Computed properties of Sc3VIr4 (R-3m)

This crystal was modelled from Sc3VRu4 (R-3m; itself a constructed crystal) by replacing Ru by Ir.

How was it computed?
The geometry is from r2SCAN (VASP, 500 eV cutoff) under symmetry constraints. Single-point runs followed with TM (VASP). Values from PBEsol (GPAW) and the machine-learned potential SevenNet-0 follow a separate relaxation.

Computing times, on virtual CPUs of a shared Intel Xeon server
Method | k-points | One run
r2SCAN (VASP) | 10×10×10 | not given
r2SCAN (GPAW) | 10×10×10 | 63 min on 8 CPUs
PBEsol (GPAW) | 10×10×10 | 15 min on 8 CPUs
TM (VASP) | 10×10×10 | not given
SevenNet-0 | n/a | under 1 s on 1 CPU
PBEsol+DMFT (w2dynamics) | 10×10×10 | not given
One run is the wall time to compute the 8-atom cell from scratch, at fixed geometry with those k-points, plus any analysis of its bands, orbitals and charges, which differs between methods. DMFT's k-points and times are for primitive cells, which can have fewer atoms, and one run covers its bands and all the iterations of its loop.

A machine-learned potential finds that this structure, once disturbed, distorts and gains at least 22 meV per atom. r2SCAN tends to overstate a metal's moments. TM is Tao and Mo's meta-GGA, which comes from an expansion of the density matrix. The density of states is a broadened average over interpolated bands, and can be 20% or more from the value at the Fermi level itself. The spins were started parallel, and another order may lie lower.

Where are the atoms?
{"space_group": "R-3m (No. 166, hexagonal axes)", "abc_angstrom": [4.5, 4.5, 22.002], "angles": [90, 90, 120], "sites": [["Sc", "3a", 0, 0, 0], ["Sc", "6c", 0, 0, 0.2479], ["V", "3b", 0, 0, 0.5], ["Ir", "6c", 0, 0, 0.1264], ["Ir", "6c", 0, 0, 0.3766]]}

What does the calculation predict?
Property | r2SCAN | PBEsol | SevenNet-0 | TM
Formation energy (eV/atom) | −0.915 | −0.739 | −0.875 | n/a
Spin moment per atom (μB) | 0.26 | 0.20 | n/a | 0.25
Volume per atom (Å³) | 16.08 | 15.61 | 16.06 | n/a
Bulk modulus (GPa) | n/a | n/a | 177 | n/a
Density of states at E_F (states/eV per atom) | 0.39 | 0.97 | n/a | 0.59

It has no band gap in r2SCAN, and the states at the Fermi level are mainly Ir d and V d. Dynamical mean-field theory (PBEsol+DMFT in w2dynamics; U = 4.9 eV and J = 0.64 eV on V d) describes the paramagnet at 600 K. Such results depend on U and J. The paramagnet is a metal whose quasiparticles are damped, so its mass enhancement is rough. It has a mass enhancement of 2.4 and unscreened d moments of up to 1.8 μB.

What is known of its stability?
At 0 K, SevenNet-0 finds no imaginary vibration in a supercell of 32 atoms.